Relaxed point defects in SnSb2Te4 (R-3m)

Each is one defect in a periodic cell, named by the atoms that it adds and removes. Nearby atoms may have rearranged, and its site needn't be the most stable one. Unless it was free, the lattice is the bulk crystal's, which may come from another functional.

Sn in place of one Sb atom (Sb31Sn17Te64, charge -1), relaxed in r2SCAN+rVV10:
112
Lattice="8.6736 -5.0077 -13.9723 0 10.0154 -13.9723 8.6736 5.0077 13.9723" pbc="T T T"
Te 8.656 4.996 -22.344
Te 8.687 2.512 -19.574
Te 6.519 6.269 -19.574
Te 10.856 6.268 -19.574
Sb 8.69 -0.004 -17.867
Sb 6.516 3.745 -17.867
Sb 10.865 3.742 -17.871
Sb 4.356 7.501 -17.868
Sb 8.689 7.508 -17.869
Sb 13.021 7.497 -17.866
Te 8.672 -2.504 -15.877
Te 6.5 1.249 -15.883
Te 10.843 1.249 -15.881
Te 4.33 5.007 -15.883
Te 8.676 5.009 -15.87
Te 13.015 5.004 -15.882
Te 2.167 8.763 -15.877
Te 6.503 8.768 -15.882
Te 10.844 8.769 -15.881
Te 15.178 8.764 -15.878
Sn 4.344 2.509 -13.96
Sn 8.67 2.513 -13.968
Sn 13 2.507 -13.96
Sn 6.511 6.254 -13.97
Sn 10.832 6.254 -13.969
Sn 8.672 10.003 -13.961
Te 8.672 -0.001 -12.068
Te 6.485 3.744 -12.096
Te 10.851 3.748 -12.086
Te 4.336 7.508 -12.067
Te 8.672 7.524 -12.09
Te 13.008 7.508 -12.069
Sb 8.653 -2.492 -10.072
Sb 6.511 1.274 -10.054
Sb 10.798 1.27 -10.055
Sn 8.657 5.014 -10.077
Sb 12.965 5.032 -10.053
Sb 10.824 8.745 -10.057
Sb 2.15 8.768 -10.072
Sb 15.153 8.769 -10.073
Sb 4.342 5.031 -10.05
Sb 6.48 8.74 -10.05
Te 6.485 -1.266 -8.37
Te 10.828 -1.269 -8.369
Te 4.327 2.497 -8.364
Te 8.652 2.454 -8.353
Te 12.982 2.498 -8.364
Te 2.144 6.249 -8.365
Te 15.167 6.25 -8.37
Te 4.313 10.01 -8.366
Te 8.655 9.993 -8.364
Te 12.995 10.009 -8.373
Te 6.452 6.268 -8.349
Te 10.865 6.279 -8.347
Te 4.352 0.005 -5.603
Te 8.689 -0.007 -5.602
Te 13.024 0.005 -5.6
Te 2.181 3.765 -5.603
Te 6.52 3.765 -5.611
Te 10.855 3.766 -5.61
Te 15.195 3.767 -5.602
Te 4.337 7.527 -5.606
Te 8.691 7.517 -5.61
Te 13.042 7.53 -5.603
Te 6.518 11.276 -5.601
Te 10.86 11.278 -5.603
Sb 2.188 1.244 -3.9
Sb 6.53 1.245 -3.902
Sb 10.849 1.244 -3.899
Sb 15.191 1.245 -3.9
Sb 4.361 5.003 -3.901
Sb 8.691 4.997 -3.895
Sb 13.021 5.006 -3.9
Sb 6.52 8.743 -3.902
Sb 10.862 8.746 -3.903
Sb 8.69 12.506 -3.901
Te 4.339 2.505 -1.911
Te 8.675 2.51 -1.92
Te 13.01 2.506 -1.912
Te 6.511 6.257 -1.918
Te 10.836 6.257 -1.923
Te 8.674 10.014 -1.913
Sn 4.342 0 0.001
Sn 13.002 0 0
Sn 2.172 3.76 -0.001
Sn 6.507 3.754 0.005
Sn 10.841 3.757 0.005
Sn 15.172 3.76 0.001
Sn 8.674 7.51 0.006
Sn 6.5 11.257 -0.002
Sn 10.841 11.259 0.001
Te 2.165 1.249 1.904
Te 6.502 1.254 1.901
Te 10.838 1.256 1.897
Te 15.175 1.25 1.903
Te 4.338 5.001 1.901
Te 8.671 5.006 1.91
Te 13.003 5.005 1.901
Te 6.507 8.758 1.899
Te 10.837 8.76 1.903
Te 8.67 12.515 1.903
Sb 4.319 2.51 3.897
Sb 8.654 2.502 3.897
Sb 12.989 2.513 3.896
Sb 6.477 6.272 3.898
Sb 10.829 6.272 3.896
Sb 8.653 10.022 3.898
Te 6.487 3.744 5.603
Te 10.825 3.745 5.603
Te 8.656 7.501 5.603
Te 8.688 5.017 8.369
Sn 8.671 5.006 13.971

Sb in place of one Te atom (Sb33Sn16Te63, charge -1), relaxed in r2SCAN+rVV10:
112
Lattice="8.6736 -5.0077 -13.9723 0 10.0154 -13.9723 8.6736 5.0077 13.9723" pbc="T T T"
Sn 8.671 5.009 -27.934
Sb 8.656 5.002 -22.159
Te 8.685 2.52 -19.596
Te 6.52 6.268 -19.595
Te 10.859 6.271 -19.583
Sb 8.691 -0.006 -17.875
Sb 6.537 3.756 -17.855
Sb 10.845 3.755 -17.854
Sb 4.362 7.497 -17.873
Sb 8.69 7.487 -17.854
Sb 13.031 7.503 -17.872
Te 8.679 -2.501 -15.876
Te 6.509 1.253 -15.883
Te 10.846 1.252 -15.883
Te 4.338 5.013 -15.881
Te 8.676 5.008 -15.902
Te 13.014 5.009 -15.886
Te 2.174 8.764 -15.877
Te 6.505 8.765 -15.88
Te 10.845 8.765 -15.884
Te 15.184 8.765 -15.876
Sn 4.343 2.508 -13.974
Sn 13.003 2.507 -13.974
Sn 8.672 10.008 -13.975
Sn 13.02 10.011 -13.95
Sn 6.516 -1.261 -13.949
Sn 10.829 -1.257 -13.948
Sn 8.673 2.481 -13.945
Sn 2.166 6.274 -13.949
Sn 6.487 6.269 -13.944
Sn 10.863 6.272 -13.942
Sn 15.177 6.273 -13.947
Sn 4.322 10.008 -13.949
Te 8.666 0.012 -12.086
Te 6.498 3.752 -12.06
Te 10.837 3.753 -12.061
Te 4.344 7.502 -12.081
Te 8.667 7.512 -12.061
Te 12.984 7.499 -12.095
Sb 10.809 1.25 -10.072
Sb 6.497 1.251 -10.074
Sb 4.311 5.032 -10.072
Sb 8.651 5.018 -10.071
Sb 12.992 5.034 -10.076
Sb 6.466 8.77 -10.071
Sb 10.835 8.768 -10.078
Sb 8.653 -2.598 -9.933
Sb 2.059 8.822 -9.943
Sb 15.25 8.826 -9.929
Te 4.326 2.496 -8.368
Te 8.658 2.495 -8.361
Te 12.992 2.498 -8.369
Te 6.486 6.253 -8.36
Te 10.826 6.253 -8.365
Te 8.66 10.004 -8.37
Te 6.486 -1.268 -8.344
Te 10.829 -1.265 -8.339
Te 2.145 6.254 -8.343
Te 15.167 6.253 -8.344
Te 4.315 10.014 -8.341
Te 12.999 10.012 -8.347
Te 4.348 0.009 -5.602
Te 8.686 0.008 -5.592
Te 13.028 0.011 -5.606
Te 2.18 3.762 -5.602
Te 6.515 3.761 -5.598
Te 10.854 3.763 -5.599
Te 15.193 3.761 -5.603
Te 4.347 7.518 -5.591
Te 8.685 7.52 -5.599
Te 13.019 7.515 -5.593
Te 6.52 11.276 -5.605
Te 10.851 11.275 -5.601
Sb 2.186 1.241 -3.897
Sb 6.52 1.238 -3.889
Sb 10.863 1.237 -3.891
Sb 15.196 1.244 -3.898
Sb 4.349 4.997 -3.888
Sb 8.692 4.998 -3.903
Sb 13.033 4.999 -3.893
Sb 6.52 8.759 -3.889
Sb 10.862 8.757 -3.891
Sb 8.694 12.509 -3.896
Te 4.337 2.503 -1.9
Te 8.679 2.506 -1.905
Te 13.018 2.504 -1.904
Te 6.51 6.262 -1.905
Te 10.847 6.261 -1.905
Te 8.677 10.021 -1.902
Sn 6.502 3.754 -0.001
Sn 10.844 3.754 -0.002
Sn 8.674 7.516 -0.001
Te 2.158 1.246 1.916
Te 6.498 1.249 1.909
Te 10.836 1.25 1.908
Te 15.175 1.249 1.913
Te 4.331 5.007 1.91
Te 8.668 5.006 1.903
Te 13.006 5.006 1.908
Te 6.498 8.762 1.909
Te 10.836 8.761 1.91
Te 8.668 12.519 1.913
Sb 4.302 2.508 3.903
Sb 8.652 2.511 3.905
Sb 13.001 2.506 3.9
Sb 6.482 6.272 3.905
Sb 10.825 6.269 3.904
Sb 8.652 10.038 3.903
Te 6.486 3.746 5.609
Te 10.833 3.745 5.608
Te 8.661 7.508 5.609
Te 8.689 5.014 8.369
